Relaxed crystal structures

CdGe2I6 (P-31m), relaxed in HSE06+D3:
{"group": "P-31m", "cell": {"a": 7.236, "c": 6.739}, "sites": [["Cd", "1a", 0, 0, 0], ["Ge", "2c", "1/3", "2/3", 0], ["I", "6k", 0.3338, 0, 0.2577]]}

Pb2CdI6 (P-31m), relaxed in HSE06+D3:
{"group": "P-31m", "cell": {"a": 7.667, "c": 6.813}, "sites": [["Pb", "2c", "1/3", "2/3", 0], ["Cd", "1a", 0, 0, 0], ["I", "6k", 0.3133, 0, 0.2644]]}

CdSnI4 (R-3m), relaxed in HSE06+D3:
{"group": "R-3m", "cell": {"a": 4.294, "c": 81.77}, "sites": [["Cd", "6c", 0, 0, 0.0831], ["Sn", "3a", 0, 0, 0], ["Sn", "3b", 0, 0, 0.5], ["I", "6c", 0, 0, 0.1902], ["I", "6c", 0, 0, 0.2706], ["I", "6c", 0, 0, 0.3568], ["I", "6c", 0, 0, 0.4369]]}

CdSnI4 (P2/m), relaxed in HSE06+D3:
{"group": "P2/m", "cell": {"a": 7.538, "b": 4.292, "c": 6.763, "beta": 90.28}, "sites": [["Cd", "1a", 0, 0, 0], ["Sn", "1e", 0.5, 0.5, 0], ["I", "2m", 0.3188, 0, 0.2707], ["I", "2n", 0.848, 0.5, 0.2548]]}

Dy2GeI2 (R-3m), relaxed in HSE06+D3:
{"group": "R-3m", "cell": {"a": 4.151, "c": 30.7}, "sites": [["Dy", "6c", 0, 0, 0.3835], ["Ge", "3a", 0, 0, 0], ["I", "6c", 0, 0, 0.2188]]}

PbGe2I6 (R-3m), relaxed in HSE06+D3:
{"group": "R-3m", "cell": {"a": 4.262, "c": 61.356}, "sites": [["Pb", "3a", 0, 0, 0], ["Ge", "6c", 0, 0, 0.4462], ["I", "6c", 0, 0, 0.0851], ["I", "6c", 0, 0, 0.1928], ["I", "6c", 0, 0, 0.3006]]}

PbGe2I6 (P-31m), relaxed in HSE06+D3:
{"group": "P-31m", "cell": {"a": 7.433, "c": 6.805}, "sites": [["Pb", "1a", 0, 0, 0], ["Ge", "2c", "1/3", "2/3", 0], ["I", "6k", 0.3542, 0, 0.2612]]}

GeIBr (P3m1), relaxed in HSE06+D3:
{"group": "P3m1", "cell": {"a": 4.087, "c": 6.443}, "sites": [["Ge", "1a", 0, 0, 0], ["I", "1b", "1/3", "2/3", 0.276], ["Br", "1c", "2/3", "1/3", 0.7609]]}

GeIBr (P-3m1), relaxed in HSE06+D3:
{"group": "P-3m1", "cell": {"a": 4.088, "c": 13.011}, "sites": [["Ge", "2c", 0, 0, 0.2664], ["I", "2d", "1/3", "2/3", 0.1286], ["Br", "2d", "1/3", "2/3", 0.617]]}
